Relaxed surfaces of CaCdBe2F8 (I-4)

Miller indices refer to the conventional cell with roughly a = 4.8 Å, c = 11.0 Å. A slab's termination, or an adsorbate's site, needn't be the most stable one. Unless it was free, the lattice is the bulk crystal's, which may come from another functional.

A (001) slab (4 Be, 2 Ca, 2 Cd and 16 F atoms), relaxed in r2SCAN with the first 12 atoms held:
24
Lattice="4.8167 0 0 0 4.8167 0 0 0 24.9517" pbc="T T F"
F 0.615 1.179 10.269
F 4.201 3.638 10.269
Be 0 0 11.092
Ca 2.408 2.408 11.092
F 3.638 0.615 11.916
F 1.179 4.201 11.916
F 1.179 1.783 13.036
F 3.637 3.034 13.036
Cd 2.408 0 13.855
Be 0 2.408 13.855
F 4.191 1.229 14.674
F 0.626 3.588 14.674
F 1.293 0.788 7.495
F 3.524 4.028 7.495
Be 2.408 0 8.254
Cd 0 2.408 8.345
F 3.095 1.155 9.104
F 1.722 3.662 9.104
F 1.734 1.246 15.81
F 3.082 3.571 15.81
Ca 0 0 16.587
Be 2.408 2.408 16.664
F 3.512 1.667 17.446
F 1.305 3.15 17.446

A (110) slab (16 Be, 8 Ca, 8 Cd and 64 F atoms), relaxed in r2SCAN:
96
Lattice="6.8119 0 0 0 11.0519 0 0 0 28.6437" pbc="T T F"
F 6.62 9.879 7.431
F 3.168 3.67 7.684
F 0.634 6.021 7.881
F 3.65 1.111 8.058
Be 2.791 2.335 8.1
Cd 0.201 8.031 8.226
F 1.455 2.04 8.721
F 5.636 4.602 8.823
F 4.881 7.444 8.839
F 2.145 10.307 8.805
Ca 3.577 5.469 9.149
Be 3.389 -0.001 9.226
Ca 0.032 0.176 9.166
Be 0.119 5.277 9.177
F 4.697 10.264 9.475
F 1.421 4.543 9.647
F 2.096 7.439 9.607
F 5.544 1.861 9.768
F 6.586 6.274 10.386
F 0.374 9.049 10.353
F 3.027 0.827 10.527
F 3.814 3.533 10.495
Be 5.116 2.742 10.913
Be 1.716 8.268 10.855
Cd 5.004 8.311 10.881
Cd 1.687 2.768 11.041
F 3.828 6.312 11.32
F 2.94 9.15 11.253
F 0.47 0.82 11.38
F 6.372 3.601 11.351
F 4.698 1.981 12.249
F 1.298 7.515 12.154
F 5.555 10.245 12.162
F 2.145 4.706 12.265
Ca 3.415 0.026 12.645
Be 3.414 5.537 12.616
Ca -0.001 5.551 12.577
Be 0.011 11.047 12.624
F 5.507 7.502 12.979
F 1.271 10.204 13
F 2.092 1.935 13.127
F 4.678 4.736 13.052
F 6.421 0.805 13.899
F 3 6.394 13.856
F 3.837 9.128 13.881
F 0.437 3.596 13.957
Cd 5.123 2.781 14.338
Cd 1.689 8.307 14.305
Be 5.111 8.308 14.264
Be 1.7 2.782 14.38
F 0.391 6.331 14.744
F 6.375 9.122 14.686
F 3.812 0.868 14.788
F 2.975 3.602 14.762
F 4.72 7.461 15.517
F 5.541 4.678 15.643
F 2.134 10.261 15.592
F 1.305 1.976 15.665
Be 3.398 0.011 16.028
Be 6.801 5.521 16.02
Ca 3.397 5.552 15.999
Ca 0.001 0.025 16.067
F 2.114 7.507 16.395
F 4.667 10.232 16.379
F 5.514 1.989 16.489
F 1.257 4.719 16.481
F 2.984 0.786 17.324
F 6.342 6.346 17.263
F 0.44 9.127 17.293
F 3.871 3.624 17.39
Cd 5.125 8.294 17.602
Be 1.696 8.268 17.731
Be 5.096 2.742 17.788
Cd 1.807 2.785 17.763
F 3.785 6.353 18.117
F 2.998 9.058 18.149
F 0.226 0.748 18.258
F 6.438 3.523 18.291
F 1.268 7.387 18.876
F 4.716 1.913 19.037
F 5.39 10.069 18.997
F 2.115 4.738 19.168
Be 3.422 5.525 19.418
Ca 6.78 5.702 19.478
Be 6.693 10.803 19.467
Ca 3.235 10.995 19.495
F 1.931 1.918 19.805
F 4.667 4.781 19.839
F 1.176 10.128 19.821
F 5.357 7.566 19.923
Cd 6.611 2.505 20.417
Be 4.021 7.861 20.543
F 3.162 6.637 20.586
F 6.178 0.495 20.763
F 3.644 9.196 20.96
F 0.192 4.354 21.213

A (103) slab (8 Be, 4 Ca, 4 Cd and 32 F atoms), relaxed in r2SCAN with the first 16 atoms held:
48
Lattice="4.8167 0 0 -2.4084 9.096 0 0 0 26.5442" pbc="T T F"
Cd 0 6.949 11.448
F 3.034 5.475 11.544
F -0.615 2.921 12.087
Ca 2.408 1.444 12.18
F 1.23 8.616 12.615
Be 2.408 5.036 12.911
F 1.783 3.601 12.977
F 1.229 6.03 13.182
F -1.23 7.638 13.362
F 0.615 0.968 13.581
Be 2.408 8.627 13.643
F -1.229 5.036 13.942
Cd 0 3.123 14.374
F 3.034 1.649 14.47
F 1.793 8.191 15.013
Ca 0 6.714 15.106
F 1.313 6.225 7.698
F 1.95 3.427 7.805
F 0.448 8.654 7.762
Be 0.581 7.31 8.398
Cd 2.431 1.546 8.522
F 0.476 0.456 8.631
Ca 2.509 5.061 9.153
F -0.66 6.752 9.172
F 3.872 3.307 9.602
F 1.617 7.538 9.798
Be 2.383 8.977 9.925
F 3.592 0.782 10.348
F 1.303 2.454 10.481
F 0.666 4.845 10.65
Be 0.08 3.378 10.738
F -1.289 8.82 10.97
F 1.307 4.86 15.631
Be 2.336 1.205 15.822
F -0.669 8.853 15.892
F 1.127 2.163 16.076
F 3.664 3.777 16.176
Be 2.468 4.667 16.639
F -1.585 6.096 16.774
F 3.376 1.273 16.963
F 0.659 7.003 17.395
Cd 2.316 8.612 17.401
F 2.021 4.026 17.93
Ca -0.018 2.999 18.022
Be -0.567 6.396 18.175
F 0.543 1.079 18.724
F -0.346 5.067 18.794
F -1.385 7.43 18.863

A (105) slab (12 Be, 6 Ca, 6 Cd and 48 F atoms), relaxed in r2SCAN with the first 26 atoms held:
72
Lattice="4.8167 0 0 -2.4084 13.2492 0 0 0 27.039" pbc="T T F"
F -0.615 5.955 11.493
F 3.034 8.565 11.528
F 1.179 1.402 11.77
Cd 0 10.024 11.76
F -1.229 11.986 11.761
Be 0 2.305 12.262
F 0.615 3.72 12.519
F 1.783 6.421 12.512
Be 2.408 7.835 12.764
F 1.229 8.745 13.248
Ca 2.408 0.116 13.266
F 1.23 11.392 13.266
F 4.201 1.577 13.502
F 3.034 4.187 13.537
Cd 0 5.646 13.769
F -1.229 7.608 13.77
F -1.23 10.274 13.779
Be 2.408 11.176 14.271
F 1.783 2.044 14.521
F -1.793 12.591 14.528
Be 2.408 3.457 14.773
F 1.229 4.368 15.257
F 1.23 7.014 15.275
Ca 0 8.987 15.275
F 1.793 10.448 15.511
F 0.626 13.059 15.546
F 0.638 4.113 7.457
F 1.945 7.379 7.458
Cd 2.337 5.409 7.921
F 1.341 10.138 7.951
F 4.005 2.079 8.331
F 0.531 12.501 8.529
Be -0.002 3.32 8.65
Be 0.639 11.07 8.879
Ca 2.544 8.737 9.128
F 3.702 4.315 9.24
F -0.931 6.903 9.166
F -0.607 10.346 9.517
F 1.216 3.064 9.621
F -1.788 13.145 9.598
Cd 2.5 1.095 9.655
F 1.297 5.826 9.886
Be 0.078 6.708 10.31
F 1.678 10.969 10.297
F 0.685 8.144 10.52
Be 2.453 12.371 10.744
F 3.663 2.518 11.237
Ca 2.436 4.426 11.297
F 1.232 13.152 11.315
Cd -0.026 1.339 15.723
F 3.616 5.852 15.699
F 3.569 3.249 15.792
Be 2.388 6.632 16.267
F -0.683 10.913 16.504
F 3.157 8.029 16.706
Be -0.086 12.339 16.741
F -1.306 13.233 17.171
Ca -0.091 4.671 17.39
F 1.868 5.837 17.421
F 1.183 2.691 17.526
F 0.594 8.748 17.545
F 3.521 1.442 17.646
Cd 2.272 10.326 17.883
F 0.929 12.136 17.897
Be -0.653 7.992 18.152
Be 2.459 2.367 18.379
F -0.464 6.57 18.488
F 3.271 3.581 18.777
Ca 0.014 0.369 19.123
F -1.448 8.875 19.057
F -1.874 11.625 19.495
F 1.97 1.451 19.558
